Relaxed structures from a DFT study of C on Ga's site at the intrinsic stacking fault on (111) in GaAs (F-43m)

They can include metastable forms, forms that only their symmetry keeps from distorting, and reference structures, such as a clean host or a free molecule. Many lattices were held, and may come from another functional. Learned potentials proposed many of the starting structures, and made any amorphous part.

A periodic cell with the fault and a point defect at one site (96 As, 1 C and 95 Ga atoms, charge +1), relaxed in r2SCAN:
192
Lattice="12.0318 -6.9465 0 0 13.8931 0 0 0 26.2312" pbc="T T T"
Ga 10.103 -3.519 0.01
Ga 3.932 -0.042 0.01
Ga 1.929 3.428 0.01
Ga 10.029 3.564 0.01
Ga 8.101 6.904 0.01
Ga 2.003 10.51 0.01
As 0 0 2.097
As 6.02 -3.475 2.439
As 10.019 -3.464 2.445
As 4.021 0.003 2.446
As 8.021 0.001 2.438
As 2.012 3.482 2.446
As 6.012 3.472 2.439
As 10.022 3.463 2.446
As 4.01 6.947 2.438
As 8.01 6.949 2.446
As 0 6.952 2.439
As 2.009 10.41 2.446
Ga 1.994 -1.15 3.162
Ga 0 2.303 3.162
Ga 10.038 5.796 3.162
Ga 8.019 -4.629 3.267
Ga 6.026 -1.164 3.264
Ga 10.027 -1.145 3.264
Ga 4.013 2.318 3.267
Ga 8.01 2.311 3.264
Ga 2.004 5.802 3.264
Ga 6.006 5.783 3.264
Ga 0 9.26 3.268
Ga 4.022 9.258 3.264
As 1.971 -1.138 5.64
As 0 2.277 5.64
As 10.06 5.809 5.64
As 8.021 -4.63 5.715
As 6.014 -1.154 5.712
As 10.024 -1.16 5.711
As 4.011 2.316 5.715
As 8.025 2.316 5.712
As 2.007 5.786 5.712
As 6.017 5.793 5.711
As 0 9.262 5.715
As 4.007 9.262 5.712
Ga 10.031 -5.791 6.514
Ga 3.988 -2.302 6.492
Ga 8.018 -2.315 6.534
Ga 2.001 1.156 6.515
Ga 6.017 1.161 6.535
Ga 10.029 1.156 6.535
Ga 0 4.605 6.491
Ga 4.014 4.631 6.535
Ga 8.044 4.645 6.491
Ga 2.004 8.102 6.535
Ga 6.015 8.108 6.534
Ga 0 11.584 6.515
As 10.03 -5.791 8.97
As 3.997 -2.307 8.955
As 8.02 -2.315 8.984
As 2.001 1.156 8.97
As 6.016 1.159 8.985
As 10.027 1.157 8.985
As 0 4.616 8.955
As 4.011 4.632 8.985
As 8.034 4.639 8.955
As 2.005 8.104 8.985
As 6.015 8.106 8.984
As 0 11.582 8.971
Ga 6.006 -3.467 9.794
Ga 10.028 -3.476 9.801
Ga 0 0.001 9.805
Ga 4.007 0.001 9.802
Ga 8.021 0.001 9.809
Ga 2.004 3.471 9.801
Ga 6.026 3.48 9.794
Ga 10.029 3.477 9.802
Ga 0 6.935 9.794
Ga 4.011 6.947 9.809
Ga 8.025 6.947 9.801
Ga 2.004 10.424 9.802
As 6.01 -3.47 12.266
As 10.028 -3.473 12.272
As 0 0 12.273
As 4.009 -0.001 12.272
As 8.021 0.001 12.276
As 2.003 3.473 12.272
As 6.02 3.477 12.266
As 10.025 3.476 12.272
As 0 6.941 12.266
As 4.01 6.947 12.276
As 8.022 6.945 12.272
As 2.006 10.422 12.272
Ga 10.025 -5.788 13.098
Ga 4.01 -2.316 13.107
Ga 8.018 -2.318 13.095
Ga 2.005 1.158 13.098
Ga 6.014 1.161 13.096
Ga 10.029 1.157 13.096
Ga -0.001 4.632 13.107
Ga 4.012 4.629 13.095
Ga 8.02 4.631 13.107
Ga 2.001 8.104 13.096
Ga 6.016 8.107 13.095
Ga -0.001 11.577 13.098
As 10.025 -5.787 15.569
As 4.016 -2.318 15.582
As 8.021 -2.316 15.567
As 2.007 1.159 15.569
As 6.015 1.159 15.567
As 10.028 1.159 15.567
As 0 4.638 15.582
As 4.011 4.631 15.567
As 8.016 4.628 15.582
As 2.004 8.105 15.568
As 6.017 8.106 15.567
As 0 11.577 15.569
Ga 6.026 -3.478 16.403
Ga 10.025 -3.472 16.39
Ga 0 0.001 16.382
Ga 4.013 0.002 16.39
Ga 8.022 0.001 16.385
Ga 2.008 3.475 16.39
Ga 6.007 3.469 16.403
Ga 10.027 3.472 16.39
Ga 4.011 6.948 16.385
Ga 8.02 6.949 16.39
Ga 0 6.959 16.403
Ga 2.005 10.419 16.39
As 0 0.001 18.841
As 8.021 0.001 18.844
As 4.01 6.947 18.844
As 6.037 -3.485 18.87
As 10.026 -3.467 18.852
As 4.015 -0.002 18.852
As 2.005 3.479 18.852
As 5.995 3.462 18.87
As 10.022 3.471 18.852
As 8.016 6.945 18.852
As 0 6.971 18.87
As 2.009 10.418 18.852
Ga 2.007 -1.158 19.647
Ga 0 2.318 19.646
Ga 10.025 5.789 19.646
Ga 8.048 -4.646 19.702
Ga 6.023 -1.163 19.666
Ga 10.029 -1.148 19.666
Ga 3.984 2.301 19.702
Ga 8.012 2.314 19.666
Ga 2.003 5.799 19.666
Ga 6.009 5.783 19.666
Ga 0 9.293 19.702
Ga 4.02 9.26 19.666
As 2.016 -1.163 22.111
As 6.027 -1.165 22.127
As 10.027 -1.142 22.127
As 0 2.329 22.11
As 8.008 2.31 22.127
As 2.004 5.804 22.127
As 6.004 5.781 22.127
As 10.016 5.783 22.11
As 4.024 9.257 22.127
As 8.068 -4.657 22.186
As 3.964 2.29 22.187
As 0 9.317 22.187
Ga 4.022 -2.321 22.932
Ga 8.037 -2.322 22.949
Ga 6.002 1.149 22.949
Ga 10.025 1.176 22.949
Ga 0 4.645 22.932
Ga 3.995 4.625 22.949
Ga 8.01 4.625 22.932
Ga 2.007 8.122 22.949
Ga 6.03 8.096 22.949
Ga 10.103 -5.832 22.982
Ga 1.929 1.115 22.983
Ga 0 11.667 22.983
As 8.072 -2.356 25.403
As 4.035 -2.329 25.39
As 5.954 1.135 25.403
As 10.037 1.223 25.404
As 3.959 4.591 25.403
As 7.996 4.617 25.39
As 0 4.66 25.389
As 6.078 8.082 25.403
As 1.995 8.169 25.404
As 10.303 -5.948 25.508
As 1.728 0.999 25.509
As 0 11.897 25.509
Ga 6.045 -3.489 26.22
C 0 0.001 26.215
Ga 8.021 0.001 26.221
Ga 5.987 3.457 26.22
Ga 4.012 6.948 26.221
Ga 0 6.981 26.22
